Relaxed point defects in SbAs2P9Ga12 (I222)

Each is one defect in a periodic cell, named by the atoms that it adds and removes. Nearby atoms may have rearranged, and its site needn't be the most stable one. Unless it was free, the lattice is the bulk crystal's, which may come from another functional.

One interstitial Sb atom (As4Ga24P18Sb3, charge +1), loosely relaxed in r2SCAN+rVV10:
49
Lattice="2.7642 -5.5156 8.2919 -2.7642 -5.5156 -8.2919 11.0569 0 0" pbc="T T T"
Sb 2.81 -5.518 -8.278
P 0.076 -5.53 -5.519
P 5.544 -5.537 -5.499
Ga -1.318 -6.901 -4.205
Ga 4.158 -6.905 -4.23
Ga 1.443 -4.138 -4.196
Ga 6.813 -4.311 -3.979
P 0.043 -8.253 -2.834
P 5.512 -8.224 -2.849
As 2.818 -5.519 -2.758
As 8.359 -5.601 -2.683
P 0.167 -2.8 -2.731
P 5.502 -2.831 -2.67
Ga 9.618 -9.602 -1.599
Ga 4.131 -9.569 -1.52
Ga 7.042 -1.514 -1.457
Ga 1.393 -6.928 -1.41
Ga 6.79 -6.925 -1.419
Ga 9.777 -4.099 -1.387
Ga 1.554 -1.529 -1.365
Ga 4.202 -4.169 -1.259
P 8.147 -8.388 -0.279
P 2.879 -8.202 -0.09
P 0.072 -5.493 -0.074
P 5.564 -5.558 0.023
P 8.368 -2.806 -0.011
P 2.803 -2.859 0.089
Ga 9.578 -6.947 0.713
Ga 1.713 -9.68 1.247
Ga 6.906 -4.121 1.266
Ga 4.246 -6.936 1.374
Ga 1.347 -4.154 1.411
Ga 7.072 -9.546 1.49
Ga 4.116 -1.518 1.499
Ga 9.606 -1.48 1.508
As 2.854 -5.492 2.749
P 5.591 -8.249 2.795
P 9.068 -7.421 2.828
P 5.596 -2.817 2.762
P 11.09 -2.77 2.793
Sb 11.342 -8.385 2.991
As 8.224 -5.305 2.98
Ga 4.238 -4.12 4.174
Ga 6.819 -6.926 4.327
Ga 9.8 -4.042 4.268
Ga 1.659 -6.773 4.382
P 11.084 -5.572 5.496
P 5.488 -5.509 5.588
Sb 13.805 -5.529 8.26

One interstitial Sb atom (As4Ga24P18Sb3, charge +3), relaxed in r2SCAN+rVV10:
49
Lattice="2.7642 -5.5156 8.2919 -2.7642 -5.5156 -8.2919 11.0569 0 0" pbc="T T T"
P -0.001 -5.49 -5.541
P 5.506 -5.527 -5.546
Ga 4.116 -6.918 -4.212
Ga -1.348 -6.823 -4.18
Ga 1.322 -4.147 -4.153
Ga 6.918 -4.142 -4.244
P 0.142 -8.113 -2.905
P 5.387 -2.893 -2.938
P 5.498 -8.23 -2.828
As 2.763 -5.51 -2.784
As 8.265 -5.502 -2.762
P -0.018 -2.788 -2.793
Ga 9.802 -9.398 -1.685
Ga 6.781 -1.656 -1.653
Ga 3.968 -9.457 -1.55
Ga 1.535 -1.541 -1.564
Ga 6.827 -6.905 -1.398
Ga 4.171 -4.174 -1.35
Ga 9.708 -4.11 -1.377
Ga 1.357 -6.839 -1.335
Sb 8.289 -10.998 -0.039
P 2.753 -8.165 -0.016
P 8.28 -8.216 -0.02
P 5.544 -5.511 -0.021
P 11.019 -5.495 -0.028
P 2.751 -2.837 -0.03
P 8.282 -2.797 -0.012
Ga 9.746 -6.9 1.348
Ga 4.156 -6.838 1.317
Ga 1.334 -4.158 1.316
Ga 6.846 -4.127 1.35
Ga 1.535 -9.46 1.505
Ga 3.977 -1.541 1.5
Ga 6.76 -9.394 1.625
Ga 9.777 -1.638 1.623
As 2.741 -5.496 2.734
As 8.296 -5.516 2.723
P 5.517 -2.781 2.742
P 11.063 -8.232 2.778
P 5.369 -8.121 2.875
P 11.174 -2.877 2.906
Ga 4.185 -4.135 4.113
Ga 1.397 -6.922 4.163
Ga 6.866 -6.832 4.154
Ga 9.643 -4.14 4.202
P 5.512 -5.481 5.481
P 11.038 -5.545 5.492
Sb 2.925 -5.518 8.287
Sb 8.112 -5.505 8.255

One interstitial Sb atom (As4Ga24P18Sb3, charge -1), loosely relaxed in r2SCAN+rVV10:
49
Lattice="2.7642 -5.5156 8.2919 -2.7642 -5.5156 -8.2919 11.0569 0 0" pbc="T T T"
Sb 2.695 -5.562 -8.13
P 5.416 -5.302 -5.608
P -0.001 -5.554 -5.432
Ga 3.995 -6.764 -4.359
P 6.068 -7.585 -4.151
Ga 6.835 -4.143 -4.164
Ga -1.371 -6.96 -4.134
Ga 1.395 -4.182 -4.12
P -0.005 -8.279 -2.735
As 2.786 -5.56 -2.678
As 8.254 -5.537 -2.734
P 0.03 -2.868 -2.72
P 5.56 -2.766 -2.746
Sb 5.921 -8.873 -2.03
Ga 9.579 -9.583 -1.434
Ga 1.434 -1.547 -1.405
Ga 7.008 -1.426 -1.417
Ga 1.3 -6.93 -1.291
Ga 9.684 -4.163 -1.303
Ga 4.267 -4.141 -1.346
Ga 3.699 -9.723 -1.236
Ga 7.018 -6.754 -1.069
P 11.063 -5.519 0.038
P 2.839 -2.834 -0.04
P 8.462 -8.153 0.089
P 5.519 -5.472 0.109
P 8.283 -2.794 0.055
Sb 11.003 -0.068 0.09
P 2.64 -8.22 0.154
Ga 1.497 -4.195 1.273
Ga 6.986 -9.377 1.411
Ga 4.191 -6.931 1.411
Ga 6.862 -4.086 1.428
Ga 9.855 -6.943 1.471
Ga 1.424 -9.612 1.591
Ga 3.979 -1.568 1.568
Ga 9.503 -1.544 1.683
P 11.284 -2.845 2.64
As 8.28 -5.589 2.746
P 5.519 -8.243 2.844
As 2.766 -5.581 2.797
P 5.442 -2.825 2.845
P 11.097 -8.286 2.919
Ga 9.868 -4.242 3.925
Ga 6.895 -6.915 4.248
Ga 4.122 -4.177 4.236
Ga 1.438 -6.986 4.289
P 5.425 -5.605 5.544
P 11.119 -5.554 5.492

One interstitial Sb atom (As4Ga24P18Sb3, charge -3), loosely relaxed in r2SCAN+rVV10:
49
Lattice="2.7642 -5.5156 8.2919 -2.7642 -5.5156 -8.2919 11.0569 0 0" pbc="T T T"
P -0.075 -5.48 -5.6
P 5.636 -5.491 -5.572
Ga 1.305 -4.054 -4.376
Ga -1.31 -6.918 -4.253
Ga 4.278 -6.833 -4.233
Ga 6.925 -4.118 -4.161
As 2.944 -5.205 -3.043
P -0.177 -8.372 -2.843
P 5.626 -8.237 -2.831
As 8.332 -5.522 -2.787
P 0.022 -2.75 -2.831
P 5.65 -2.731 -2.74
Ga 9.502 -9.669 -1.469
Ga 1.518 -1.492 -1.48
Ga 4.009 -9.451 -1.423
Ga 4.304 -4.071 -1.376
Ga 9.693 -4.055 -1.399
Ga 7.08 -1.454 -1.434
Ga 6.899 -6.883 -1.348
Sb 2.971 -7.024 -1.172
Ga 0.538 -7.391 -0.878
Sb 5.577 -11.013 -0.011
P 8.307 -8.205 0.014
P 5.605 -5.465 0.025
P 10.887 -5.399 0.034
P 2.832 -2.81 -0.023
P 8.329 -2.768 0
Sb 0.041 -0.02 -0.004
Ga 1.003 -8.857 0.947
P 3.273 -9.105 0.977
Ga 1.391 -4.16 1.269
Ga 4.246 -6.95 1.353
Ga 9.595 -6.771 1.441
Ga 6.888 -4.063 1.363
Ga 7.033 -9.516 1.512
Ga 9.653 -1.489 1.455
Ga 4.059 -1.441 1.536
As 2.811 -5.512 2.716
P 11.112 -2.807 2.715
P 10.95 -8.122 2.845
As 8.223 -5.404 2.849
P 5.55 -2.739 2.82
P 5.683 -8.129 2.864
Ga 1.389 -6.862 4.164
Ga 4.188 -4.115 4.212
Ga 9.778 -4.07 4.154
Ga 6.975 -6.863 4.309
P 11.026 -5.546 5.466
P 5.555 -5.486 5.558

One interstitial Sb atom (As4Ga24P18Sb3, charge +2, atomic moments summing to 0.6 μB), relaxed in r2SCAN+rVV10:
49
Lattice="2.7642 -5.5156 8.2919 -2.7642 -5.5156 -8.2919 11.0569 0 0" pbc="T T T"
Sb 2.857 -5.487 -8.233
P 0.078 -5.567 -5.532
P 5.54 -5.578 -5.473
Ga 4.165 -6.951 -4.199
Ga -1.32 -6.903 -4.206
Ga 1.404 -4.154 -4.213
Ga 6.859 -4.399 -3.964
P 5.559 -8.274 -2.851
P 0.037 -8.237 -2.823
As 2.788 -5.538 -2.791
P 0.111 -2.796 -2.795
P 5.536 -2.786 -2.73
As 8.408 -5.597 -2.646
Ga 4.173 -9.554 -1.472
Ga 9.632 -9.547 -1.536
Ga 7.051 -1.47 -1.451
Ga 6.835 -6.957 -1.391
Ga 1.383 -6.923 -1.396
Ga 9.797 -4.067 -1.361
Ga 1.531 -1.534 -1.437
Ga 4.173 -4.176 -1.333
P 8.252 -8.284 -0.123
P 2.855 -8.203 -0.072
P 0.136 -5.428 -0.066
P 5.534 -5.562 -0.037
P 2.829 -2.818 0.017
P 8.337 -2.819 -0.004
Sb 11.026 -0.073 -0.048
Ga 9.676 -6.787 0.929
Ga 1.733 -9.783 1.194
Ga 6.829 -4.124 1.237
Ga 4.212 -6.91 1.355
Ga 1.417 -4.101 1.391
Ga 4.139 -1.516 1.466
Ga 9.588 -1.508 1.513
Ga 7.127 -9.5 1.562
Sb 11.275 -8.327 2.829
P 5.536 -8.243 2.783
As 2.859 -5.47 2.758
As 8.28 -5.428 2.813
P 5.584 -2.822 2.771
P 11.107 -2.773 2.777
P 8.878 -7.686 3.041
Ga 4.228 -4.105 4.19
Ga 9.808 -4.109 4.196
Ga 6.71 -6.89 4.317
Ga 1.591 -6.75 4.329
P 11.097 -5.519 5.522
P 5.502 -5.453 5.618

One interstitial Sb atom (As4Ga24P18Sb3, charge -2, atomic moments summing to 0.5 μB), loosely relaxed in r2SCAN+rVV10:
49
Lattice="2.7642 -5.5156 8.2919 -2.7642 -5.5156 -8.2919 11.0569 0 0" pbc="T T T"
Sb 2.689 -5.561 -8.124
P 5.375 -5.252 -5.639
P 0.015 -5.555 -5.421
Ga 4.056 -6.766 -4.374
P 6.144 -7.603 -4.178
Ga 6.813 -4.143 -4.183
Ga -1.36 -6.977 -4.141
Ga 1.42 -4.182 -4.119
As 8.242 -5.545 -2.763
P 0.008 -8.281 -2.731
As 2.813 -5.573 -2.685
P 0.023 -2.878 -2.724
P 5.567 -2.757 -2.75
Sb 5.848 -8.883 -2.009
Ga 9.592 -9.582 -1.416
Ga 1.414 -1.557 -1.388
Ga 7.007 -1.42 -1.418
Ga 1.313 -6.933 -1.292
Ga 9.666 -4.174 -1.317
Ga 4.276 -4.135 -1.348
Ga 3.648 -9.733 -1.185
Ga 6.974 -6.775 -1.116
P 11.06 -5.523 0.025
P 2.844 -2.841 -0.044
P 8.283 -2.794 0.036
P 8.444 -8.141 0.067
P 5.515 -5.478 0.108
Sb 10.981 -0.09 0.124
P 2.612 -8.218 0.192
Ga 1.523 -4.231 1.256
Ga 6.948 -9.33 1.398
Ga 4.186 -6.931 1.415
Ga 6.873 -4.093 1.413
Ga 9.838 -6.939 1.457
Ga 1.403 -9.623 1.621
Ga 3.993 -1.582 1.577
Ga 9.468 -1.583 1.743
P 11.375 -2.849 2.595
As 2.769 -5.587 2.803
As 8.302 -5.57 2.753
P 11.078 -8.27 2.925
P 5.516 -8.21 2.853
P 5.467 -2.835 2.86
Ga 9.929 -4.202 3.894
Ga 4.125 -4.181 4.241
Ga 12.484 -6.975 4.299
Ga 6.909 -6.889 4.26
P 11.112 -5.527 5.498
P 5.406 -5.609 5.565

One interstitial Ga atom (As4Ga25P18Sb2, charge +3), loosely relaxed in r2SCAN+rVV10:
49
Lattice="2.7642 -5.5156 8.2919 -2.7642 -5.5156 -8.2919 11.0569 0 0" pbc="T T T"
Sb -2.742 -5.52 -8.282
P -0.001 -5.492 -5.5
P 5.562 -5.517 -5.521
Ga -1.372 -6.887 -4.2
Ga 4.097 -6.812 -4.249
Ga 1.393 -4.127 -4.189
Ga 6.906 -4.117 -4.196
P 0.049 -8.19 -2.849
P 5.55 -8.245 -2.797
As 8.327 -5.47 -2.79
P 0.044 -2.777 -2.789
P 5.529 -2.782 -2.833
As 2.778 -5.493 -2.743
Ga 3.959 -9.555 -1.479
Ga 9.75 -9.517 -1.526
Ga 7.021 -1.565 -1.512
Ga 1.504 -1.458 -1.489
Ga 6.934 -9.632 -1.403
Ga 1.357 -6.89 -1.359
Ga 6.882 -6.733 -1.36
Ga 4.217 -4.101 -1.368
Ga 9.751 -4.107 -1.367
P 2.768 -8.19 0.001
P 8.299 -8.185 -0.029
P 0.015 -5.504 -0.038
P 5.503 -5.477 0.002
P 2.767 -2.809 -0.031
P 8.316 -2.807 -0.021
Sb 5.446 -0.103 0.066
Ga 4.199 -6.887 1.342
Ga 1.34 -4.13 1.317
Ga 6.871 -4.107 1.302
Ga 9.821 -6.836 1.39
Ga 9.569 -1.477 1.449
Ga 1.513 -9.539 1.458
Ga 7.006 -9.548 1.548
Ga 3.907 -1.615 1.619
As 2.772 -5.485 2.732
As 8.255 -5.536 2.696
P 11.082 -2.744 2.724
P 11.078 -8.256 2.775
P 5.519 -8.227 2.773
P 5.55 -2.801 2.785
Ga 9.713 -4.13 3.993
Ga 1.47 -6.97 4.111
Ga 6.899 -6.906 4.164
Ga 4.178 -4.136 4.173
P 5.533 -5.524 5.47
P 11.07 -5.489 5.451

One interstitial Ga atom (As4Ga25P18Sb2, charge +1), relaxed in r2SCAN+rVV10:
49
Lattice="2.7642 -5.5156 8.2919 -2.7642 -5.5156 -8.2919 11.0569 0 0" pbc="T T T"
P 0.011 -5.504 -5.507
P 5.523 -5.536 -5.535
Ga -1.336 -6.861 -4.161
Ga 4.165 -6.913 -4.19
Ga 6.902 -4.158 -4.218
Ga 1.347 -4.141 -4.145
P 5.44 -2.865 -2.884
P 0.09 -8.175 -2.84
P 5.523 -8.249 -2.797
As 2.772 -5.526 -2.761
P -0.006 -2.79 -2.776
As 8.285 -5.508 -2.746
Ga 9.716 -9.474 -1.574
Ga 6.866 -1.592 -1.59
Ga 3.998 -9.503 -1.511
Ga 1.533 -1.518 -1.518
Ga 6.863 -6.914 -1.353
Ga 1.352 -6.868 -1.33
Ga 4.183 -4.165 -1.344
Ga 9.712 -4.117 -1.339
P 2.759 -8.188 0
P 8.291 -8.239 -0.005
P 5.545 -5.514 -0.006
P 11.038 -5.509 -0.002
P 2.768 -2.836 -0.005
P 8.291 -2.788 0
Sb 0.111 -0.016 0.003
Ga 8.295 -0.017 -0.001
Ga 4.177 -6.866 1.339
Ga 1.342 -4.153 1.345
Ga 6.869 -4.125 1.349
Ga 9.728 -6.916 1.35
Ga 1.526 -9.516 1.5
Ga 4.016 -1.508 1.493
Ga 6.874 -9.463 1.572
Ga 9.718 -1.59 1.585
As 2.757 -5.51 2.75
As 8.3 -5.52 2.745
P 11.068 -8.255 2.785
P 5.434 -8.178 2.846
P 5.531 -2.78 2.765
P 11.147 -2.851 2.884
Ga 4.183 -4.128 4.144
Ga 6.878 -6.872 4.167
Ga 12.436 -6.918 4.179
Ga 9.687 -4.161 4.214
P 5.525 -5.496 5.484
P 11.059 -5.547 5.52
Sb 8.189 -5.511 8.273

One interstitial Ga atom (As4Ga25P18Sb2, charge +2, atomic moments summing to 0.6 μB), relaxed in r2SCAN+rVV10:
49
Lattice="2.7642 -5.5156 8.2919 -2.7642 -5.5156 -8.2919 11.0569 0 0" pbc="T T T"
Sb -2.691 -5.515 -8.286
P 0.004 -5.505 -5.523
P 5.528 -5.535 -5.527
Ga -1.348 -6.856 -4.174
Ga 4.142 -6.912 -4.189
Ga 6.926 -4.151 -4.215
Ga 1.353 -4.149 -4.162
P 5.451 -2.867 -2.878
P 0.081 -8.179 -2.848
P 5.52 -8.235 -2.802
As 2.768 -5.517 -2.761
P 0 -2.798 -2.784
As 8.287 -5.513 -2.744
Ga 9.691 -9.446 -1.586
Ga 6.884 -1.611 -1.59
Ga 4.015 -9.499 -1.518
Ga 1.509 -1.527 -1.516
Ga 6.852 -6.907 -1.358
Ga 1.352 -6.871 -1.333
Ga 4.181 -4.159 -1.338
Ga 9.727 -4.126 -1.349
P 2.758 -8.202 -0.005
P 8.302 -8.22 -0.007
P 5.537 -5.517 -0.004
P 11.048 -5.508 -0.001
P 2.764 -2.822 -0.004
P 8.287 -2.809 -0.001
Ga 8.299 -0.02 -0.018
Ga 4.176 -6.879 1.335
Ga 1.351 -4.153 1.346
Ga 9.741 -6.9 1.36
Ga 6.854 -4.133 1.357
Ga 1.512 -9.496 1.514
Ga 4.023 -1.519 1.505
Ga 6.917 -9.455 1.569
Ga 9.684 -1.605 1.588
As 8.297 -5.516 2.745
P 5.455 -8.192 2.83
P 11.068 -8.234 2.796
As 2.764 -5.515 2.756
P 5.527 -2.788 2.776
P 11.132 -2.85 2.87
Ga 1.397 -6.916 4.19
Ga 6.883 -6.873 4.169
Ga 9.668 -4.151 4.216
Ga 4.186 -4.142 4.157
P 5.524 -5.51 5.506
P 11.056 -5.539 5.525
Sb 8.219 -5.519 8.276

P in place of one Ga atom (As4Ga23P19Sb2, charge +1, atomic moments summing to 0.5 μB), loosely relaxed in r2SCAN+rVV10:
48
Lattice="2.7642 -5.5156 8.2919 -2.7642 -5.5156 -8.2919 11.0569 0 0" pbc="T T T"
P 0.004 -5.53 -5.529
P 5.505 -5.512 -5.498
Ga -1.396 -6.907 -4.188
Ga 4.148 -6.912 -4.181
Ga 6.866 -4.156 -4.163
Ga 1.368 -4.103 -4.176
P -0.001 -8.243 -2.816
P 5.521 -8.24 -2.793
As 2.753 -5.524 -2.757
As 8.294 -5.509 -2.75
P 0.007 -2.756 -2.765
P 5.534 -2.781 -2.783
Ga 4.062 -9.58 -1.512
Ga 9.591 -9.512 -1.478
Ga 1.531 -1.459 -1.464
Ga 7.026 -1.487 -1.479
Ga 1.301 -6.896 -1.363
Ga 6.859 -6.904 -1.355
Ga 4.202 -4.135 -1.351
Ga 9.723 -4.116 -1.346
P 2.755 -8.243 -0.038
P 8.276 -8.223 -0.008
P 5.533 -5.521 -0.005
P 11.047 -5.511 -0.009
P 2.764 -2.823 -0.003
P 8.317 -2.785 0.004
Sb 5.531 -0.014 -0.007
Sb 0.066 -10.957 0.075
Ga 9.695 -6.89 1.319
Ga 1.33 -4.136 1.34
Ga 4.2 -6.916 1.353
Ga 6.877 -4.124 1.352
Ga 7.005 -9.559 1.472
Ga 4.061 -1.517 1.462
Ga 9.576 -1.467 1.529
P 1.552 -9.481 1.554
As 2.755 -5.529 2.733
P 5.541 -8.252 2.782
P 11.006 -8.25 2.774
As 8.306 -5.514 2.762
P 5.525 -2.794 2.786
P 11.051 -2.795 2.785
Ga 6.908 -6.91 4.175
Ga 12.435 -6.913 4.168
Ga 4.155 -4.144 4.16
Ga 9.704 -4.135 4.203
P 5.528 -5.516 5.477
P 11.088 -5.528 5.515

As in place of one Ga atom (As5Ga23P18Sb2, charge +1, atomic moments summing to 0.5 μB), relaxed in r2SCAN+rVV10:
48
Lattice="2.7642 -5.5156 8.2919 -2.7642 -5.5156 -8.2919 11.0569 0 0" pbc="T T T"
Sb -2.745 -5.513 -8.271
P 0.056 -5.592 -5.465
P 5.507 -5.517 -5.502
Ga 4.153 -6.914 -4.182
Ga 9.661 -6.921 -4.165
Ga 1.385 -4.11 -4.168
Ga 6.847 -4.157 -4.146
P -0.005 -8.257 -2.803
P 5.537 -8.24 -2.802
As 2.771 -5.516 -2.758
P 0.004 -2.771 -2.781
P 5.526 -2.775 -2.771
As 8.291 -5.508 -2.746
Ga 4.072 -9.575 -1.531
Ga 9.579 -9.522 -1.474
Ga 1.53 -1.486 -1.483
Ga 7.022 -1.48 -1.475
Ga 1.301 -6.879 -1.385
Ga 6.859 -6.902 -1.35
Ga 4.199 -4.129 -1.342
Ga 9.723 -4.118 -1.344
P 2.814 -8.17 -0.109
P 8.278 -8.223 -0.006
P 5.541 -5.506 -0.007
P 11.048 -5.514 -0.01
P 2.764 -2.822 0.003
P 8.306 -2.794 0.001
Ga 4.215 -6.895 1.347
Ga 9.686 -6.879 1.319
Ga 1.329 -4.136 1.34
Ga 6.878 -4.124 1.353
Ga 7.008 -9.554 1.477
As 1.541 -9.492 1.538
Ga 4.078 -1.523 1.459
Ga 9.565 -1.485 1.525
As 2.756 -5.528 2.733
P 5.534 -8.25 2.777
P 10.952 -8.196 2.839
As 8.296 -5.511 2.762
P 5.53 -2.799 2.789
P 11.056 -2.791 2.785
Ga 6.904 -6.913 4.173
Ga 12.435 -6.894 4.187
Ga 4.156 -4.146 4.164
Ga 9.702 -4.132 4.188
P 5.528 -5.522 5.477
P 11.071 -5.515 5.515
Sb 8.295 -5.514 8.286

Sb in place of one Ga atom (As10Ga59P45Sb6, charge +2), loosely relaxed in r2SCAN+rVV10:
120
Lattice="-8.2927 5.5156 8.2919 -8.2927 5.5156 -8.2919 -11.0569 -11.0312 0" pbc="T T T"
Ga -15.106 -1.343 -6.897
Ga -12.494 1.389 -6.936
Sb -17.884 -4.063 -6.841
Ga -9.835 3.983 -6.751
As -11.054 0.001 -5.55
P -13.791 -2.726 -5.5
As -16.585 0.023 -5.547
P -13.834 2.732 -5.507
P -8.309 2.71 -5.502
P -11.082 5.512 -5.497
P -16.512 -5.595 -5.415
P -19.423 -2.656 -5.439
Ga -12.443 4.114 -4.168
Ga -20.79 -4.179 -4.139
Ga -15.176 -4.077 -4.141
Ga -12.437 -1.368 -4.103
Ga -17.931 -1.344 -4.077
Ga -15.185 1.398 -4.101
Ga -9.676 1.37 -4.098
Ga -6.954 4.084 -4.139
P -22.11 -2.778 -2.782
P -16.576 -2.778 -2.771
P -11.049 -2.78 -2.79
P -19.353 0.003 -2.791
P -13.819 0.005 -2.795
P -8.294 -0.003 -2.791
P -16.595 2.787 -2.787
P -11.071 2.778 -2.787
P -5.538 2.775 -2.786
As -13.82 -5.517 -2.746
As -13.827 5.511 -2.747
As -8.3 5.512 -2.727
Ga -12.6 -9.491 -1.534
Ga -20.62 -1.484 -1.481
Ga -15.088 -1.463 -1.474
Ga -9.573 -1.479 -1.481
Ga -4.053 -1.481 -1.483
Ga -23.556 1.443 -1.533
Ga -18.066 1.484 -1.48
Ga -12.547 1.479 -1.476
Ga -7.027 1.474 -1.477
Ga -15.044 9.5 -1.53
Ga -15.276 -6.891 -1.355
Ga -9.77 -6.855 -1.404
Ga -12.394 -4.105 -1.354
Ga -12.385 6.886 -1.355
Ga -17.921 -4.123 -1.335
Ga -6.862 -4.113 -1.344
Ga -20.772 4.126 -1.347
Ga -15.255 4.121 -1.343
Ga -9.74 4.108 -1.338
Ga -17.914 6.897 -1.346
P -13.846 -8.218 -0.007
P -16.592 -5.513 0.004
P -11.06 -5.498 -0.008
P -19.353 -2.807 0.002
P -13.821 -2.802 -0.001
P -8.292 -2.802 -0.001
Sb -22.097 0.007 0.004
Sb -16.587 0.005 0.004
Sb -11.058 0 -0.001
Sb -5.537 -0.006 -0.002
P -19.344 2.812 -0.003
P -13.822 2.809 -0.001
P -8.299 2.803 0
P -16.588 5.51 -0.001
P -11.06 5.51 -0.001
P -19.357 8.215 -0.008
P -13.823 8.201 -0.004
Ga -12.439 -6.856 1.295
Ga -20.781 -4.137 1.337
Ga -15.255 -4.119 1.337
Ga -9.727 -4.106 1.34
Ga -12.389 4.12 1.344
Ga -6.869 4.122 1.34
Ga -15.26 6.886 1.345
Ga -23.564 -1.528 1.437
Ga -17.913 4.124 1.35
Ga -18.073 -1.478 1.477
Ga -12.545 -1.475 1.479
Ga -7.022 -1.481 1.487
Ga -20.607 1.49 1.48
Ga -15.095 1.483 1.479
Ga -9.575 1.479 1.482
Ga -4.061 1.476 1.476
As -13.827 5.507 2.745
As -8.296 5.511 2.743
As -13.829 -5.507 2.756
P -22.116 -2.795 2.789
P -16.593 -2.782 2.782
P -11.06 -2.773 2.783
P -19.345 0.005 2.789
P -13.82 0.004 2.79
P -8.298 0.001 2.791
P -16.575 2.781 2.786
P -11.054 2.781 2.789
P -5.529 2.78 2.781
Ga -20.727 -1.369 4.09
Ga -15.188 -1.384 4.096
Ga -9.659 -1.382 4.115
Ga -17.981 1.397 4.109
Ga -12.453 1.384 4.113
Ga -6.921 1.372 4.105
Ga -15.218 -6.919 4.164
Ga -17.96 -4.129 4.157
Ga -12.411 -4.122 4.168
Ga -15.223 4.127 4.181
Ga -9.691 4.126 4.169
Ga -12.441 6.895 4.167
P -16.587 -5.517 5.477
P -19.366 -2.726 5.482
P -13.817 -2.722 5.489
As -16.572 0.011 5.531
As -11.056 0.003 5.544
P -13.816 2.731 5.501
P -8.29 2.724 5.494
P -11.068 5.51 5.49
P -16.513 -2.619 8.206
Sb -8.436 5.38 8.155
P -13.815 0.007 8.282

One Sb vacancy (As10Ga60P45Sb4, charge +3), relaxed in r2SCAN+rVV10:
119
Lattice="-8.2927 5.5156 8.2919 -8.2927 5.5156 -8.2919 -11.0569 -11.0312 0" pbc="T T T"
Ga -15.136 -1.374 -6.925
Ga -12.507 1.376 -6.923
Ga -17.676 -3.845 -6.634
Ga -9.968 3.844 -6.634
As -16.582 0.015 -5.556
As -11.058 -0.012 -5.557
P -16.607 -5.553 -5.516
P -19.372 -2.74 -5.52
P -13.807 -2.735 -5.507
P -13.836 2.739 -5.509
P -8.272 2.739 -5.52
P -11.038 5.554 -5.52
Ga -15.215 -4.109 -4.184
Ga -12.427 4.11 -4.184
Ga -20.726 -4.141 -4.146
Ga -17.948 -1.372 -4.115
Ga -12.455 -1.381 -4.108
Ga -15.185 1.384 -4.108
Ga -9.694 1.373 -4.112
Ga -6.921 4.141 -4.144
As -13.829 -5.508 -2.754
P -22.101 -2.781 -2.788
P -16.574 -2.782 -2.791
P -11.054 -2.777 -2.793
P -19.343 -0.011 -2.806
P -13.822 0.001 -2.793
P -8.298 0.012 -2.805
P -16.592 2.777 -2.794
P -11.068 2.785 -2.788
P -5.544 2.783 -2.786
As -13.814 5.513 -2.756
As -8.295 5.517 -2.718
Ga -12.734 -9.361 -1.664
Ga -14.911 9.363 -1.661
Ga -20.599 -1.492 -1.49
Ga -15.095 -1.474 -1.479
Ga -9.58 -1.47 -1.487
Ga -4.089 -1.475 -1.469
Ga -23.557 1.474 -1.469
Ga -18.063 1.47 -1.485
Ga -12.547 1.473 -1.478
Ga -7.045 1.494 -1.487
Ga -15.265 -6.893 -1.366
Ga -12.396 -4.1 -1.353
Ga -15.247 4.101 -1.356
Ga -12.376 6.893 -1.366
Ga -9.738 -6.857 -1.332
Ga -17.897 -4.124 -1.342
Ga -6.87 -4.116 -1.335
Ga -20.772 4.119 -1.336
Ga -9.747 4.127 -1.339
Ga -17.908 6.857 -1.333
P -13.815 -8.227 0.036
P -8.3 -8.222 -0.034
P -16.575 -5.522 0.007
P -11.07 -5.488 0.005
P -19.332 -2.811 -0.001
P -13.823 -2.802 0.003
P -8.3 -2.792 0
Sb -22.074 -0.002 -0.003
Sb -16.585 0 0.005
Sb -11.058 0 0.004
Sb -5.57 0.005 -0.003
P -19.344 2.794 0.001
P -13.82 2.802 -0.001
P -8.311 2.815 0.001
P -16.574 5.489 0.002
P -11.07 5.522 0.01
P -13.828 8.226 0.034
Ga -12.39 -6.862 1.348
Ga -20.78 -4.116 1.327
Ga -15.253 -4.118 1.344
Ga -9.727 -4.102 1.349
Ga -17.915 4.103 1.349
Ga -12.393 4.116 1.345
Ga -6.865 4.121 1.329
Ga -15.255 6.863 1.344
Ga -23.559 -1.469 1.469
Ga -18.066 -1.481 1.484
Ga -12.547 -1.476 1.485
Ga -7.037 -1.477 1.496
Ga -20.608 1.479 1.497
Ga -15.096 1.478 1.484
Ga -9.578 1.484 1.483
Ga -4.088 1.472 1.47
As -8.296 5.516 2.723
As -13.831 -5.502 2.765
P -22.114 -2.787 2.789
P -16.587 -2.781 2.792
P -11.066 -2.777 2.791
P -19.334 -0.008 2.81
P -13.823 0.001 2.798
P -8.311 0.011 2.807
P -16.577 2.775 2.791
P -11.054 2.785 2.794
P -5.531 2.79 2.791
As -13.815 5.504 2.763
Ga -17.967 -4.135 4.138
Ga -20.734 -1.372 4.106
Ga -15.186 -1.383 4.119
Ga -9.667 -1.389 4.124
Ga -17.975 1.39 4.127
Ga -12.457 1.385 4.117
Ga -6.912 1.373 4.104
Ga -9.677 4.135 4.142
Ga -15.211 -6.917 4.176
Ga -12.416 -4.122 4.185
Ga -15.229 4.123 4.184
Ga -12.435 6.919 4.174
P -16.603 -5.479 5.515
P -19.325 -2.738 5.521
P -13.823 -2.729 5.509
As -11.063 0.001 5.548
P -13.821 2.73 5.506
P -8.317 2.738 5.525
P -11.045 5.48 5.515
As -16.579 0.001 5.551
P -13.821 0.001 8.282
P -11.052 2.708 8.258
